Relaxed structures from a DFT study of the reaction Al(CH3)3* → Al(CH3)2* + CH3* on Al-terminated θ-CuAl2(001) precovered with 2.2 dmap per nm²

They can include metastable forms and reference structures, such as a clean host or a free molecule. Learned potentials proposed many of the starting structures, and made any amorphous part.

A slab (Al80C20Cu30H48N4O4), relaxed in rev-vdW-DF2 with the first 60 atoms held:
186
Lattice="13.5152 0 0 0 13.5152 0 0 0 27.5" pbc="T T F"
Al 2.275 0.068 6
Al 5.474 0.428 6
Al 13.447 2.275 6
Al 3.131 2.635 6
Al 7.681 2.771 6
Al 10.88 3.131 6
Al 5.338 4.978 6
Al 8.537 5.338 6
Al 13.087 5.474 6
Al 2.771 5.834 6
Al 10.744 7.681 6
Al 0.428 8.041 6
Al 4.978 8.177 6
Al 8.177 8.537 6
Al 2.635 10.384 6
Al 5.834 10.744 6
Al 10.384 10.88 6
Al 0.068 11.24 6
Al 8.041 13.087 6
Al 11.24 13.447 6
Cu 0 0 7.218
Cu 9.461 1.352 7.218
Cu 5.406 2.703 7.218
Cu 1.352 4.055 7.218
Cu 10.812 5.406 7.218
Cu 6.758 6.758 7.218
Cu 2.703 8.109 7.218
Cu 12.164 9.461 7.218
Cu 8.109 10.812 7.218
Cu 4.055 12.164 7.218
Al 3.987 0.924 8.435
Al 7.186 1.284 8.435
Al 11.736 1.419 8.435
Al 1.419 1.779 8.435
Al 9.393 3.627 8.435
Al 12.591 3.987 8.435
Al 3.627 4.122 8.435
Al 6.826 4.482 8.435
Al 1.284 6.33 8.435
Al 4.482 6.69 8.435
Al 9.033 6.826 8.435
Al 12.232 7.186 8.435
Al 6.69 9.033 8.435
Al 9.889 9.393 8.435
Al 0.924 9.529 8.435
Al 4.122 9.889 8.435
Al 12.096 11.736 8.435
Al 1.779 12.096 8.435
Al 6.33 12.232 8.435
Al 9.529 12.591 8.435
Cu 0 0 9.653
Cu 9.461 1.352 9.653
Cu 5.406 2.703 9.653
Cu 1.352 4.055 9.653
Cu 10.812 5.406 9.653
Cu 6.758 6.758 9.653
Cu 2.703 8.109 9.653
Cu 12.164 9.461 9.653
Cu 8.109 10.812 9.653
Cu 4.055 12.164 9.653
Al 3.098 2.591 10.725
Al 7.707 2.8 10.741
Al 8.524 5.304 10.727
Al 2.571 10.397 10.75
Al 5.799 10.676 10.713
Al 10.425 10.921 10.744
Al 2.255 0.096 10.783
Al 5.495 0.441 10.835
Al 13.448 2.29 10.789
Al 10.911 3.127 10.796
Al 5.33 5.001 10.813
Al 13.104 5.488 10.777
Al 2.81 5.84 10.784
Al 10.709 7.686 10.807
Al 0.421 8.029 10.78
Al 4.955 8.124 10.825
Al 8.182 8.505 10.831
Al 0.007 11.255 10.834
Al 8.001 13.105 10.813
Al 11.267 13.442 10.792
Cu 5.421 2.702 12.128
Cu 1.375 4.097 12.092
Cu 10.823 5.407 12.095
Cu 2.755 8.076 12.15
Cu 8.158 10.823 12.144
Cu 4.088 12.249 12.108
Cu 9.513 1.308 12.151
Cu 6.679 6.764 12.19
Cu 12.136 9.514 12.193
Cu 13.495 13.486 12.16
Al 3.664 4.207 12.848
Al 9.848 9.263 12.943
Al 9.781 12.496 12.87
Al 3.761 1.049 12.973
Al 7.25 1.361 13.014
Al 11.834 1.619 12.995
Al 6.973 4.421 13.015
Al 1.215 6.37 13.025
Al 12.309 7.166 12.986
Al 6.569 9.146 12.97
Al 0.968 9.508 13.013
Al 4.102 9.987 13.018
Al 1.835 12.001 12.958
Al 6.341 12.182 13.004
Al 1.307 1.867 13.134
Al 9.471 3.592 13.131
Al 12.656 4.096 13.15
Al 8.932 6.536 13.087
Al 4.584 7.108 13.517
Al 12.653 11.581 13.554
O 4.07 5.369 14.244
O 6.773 0.029 14.298
O 9.362 7.944 14.256
O 10.947 12.117 14.306
H 4.946 0.543 15.141
H 11.466 0.329 15.344
H 8.999 0.111 15.424
C 5.977 0.301 15.484
H 2.864 3.231 15.477
H 1.513 12.767 15.478
C 11.003 12.854 15.548
H 0.115 0.335 15.608
H 6.565 2.383 15.599
C 3.525 5.296 15.576
H 2.487 5.692 15.55
H 10.925 6.337 15.585
H 11.579 7.994 15.649
H 3.439 9.331 15.637
H 2.425 7.874 15.718
C 9.44 7.896 15.701
H 5.544 11.706 15.679
N 4.526 7.53 15.769
H 5.789 9.214 15.83
H 9.912 9.981 15.835
N 13.186 11.778 15.796
H 1.269 10.414 15.866
H 8.651 7.194 16.028
H 6.617 7.639 15.959
H 8.178 9.637 15.983
C 0.566 12.933 16.011
H 4.518 3.451 16.115
C 3.503 3.875 16.103
C 10.809 7.33 16.084
C 3.339 8.342 16.111
C 9.627 13.068 16.132
C 6.533 1.49 16.244
H 13.178 9.696 16.159
C 5.733 8.209 16.271
C 9.179 9.279 16.262
H 9.14 12.106 16.35
C 5.948 12.533 16.318
H 5.436 5.746 16.402
C 4.427 6.193 16.398
C 0.3 10.569 16.36
C 11.892 12.033 16.461
H 7.55 1.291 16.611
H 6.986 12.27 16.574
H 3.525 0.103 16.667
H 11.407 11.065 16.655
H 3.366 11.844 16.823
H 9.699 0.135 17.065
H 5.893 1.698 17.114
H 3.097 3.86 17.128
H 0.768 13.058 17.093
H 3.262 8.463 17.21
H 12.678 5.851 17.344
H 13.11 7.584 17.302
C 3.763 12.763 17.316
H 4.075 6.283 17.444
H 5.707 8.283 17.375
H 9.29 9.28 17.357
H 12.045 12.541 17.433
N 11.046 7.236 17.522
H 0.446 10.68 17.452
N 5.194 12.677 17.558
H 10.207 5.27 17.707
C 12.432 6.852 17.766
H 9.098 6.628 18.081
H 5.168 10.605 18.122
C 10.14 6.286 18.159
H 3.233 12.899 18.271
C 5.494 11.604 18.493
H 6.577 11.564 18.683
H 12.625 6.831 18.849
H 10.389 6.207 19.227
H 4.981 11.793 19.448
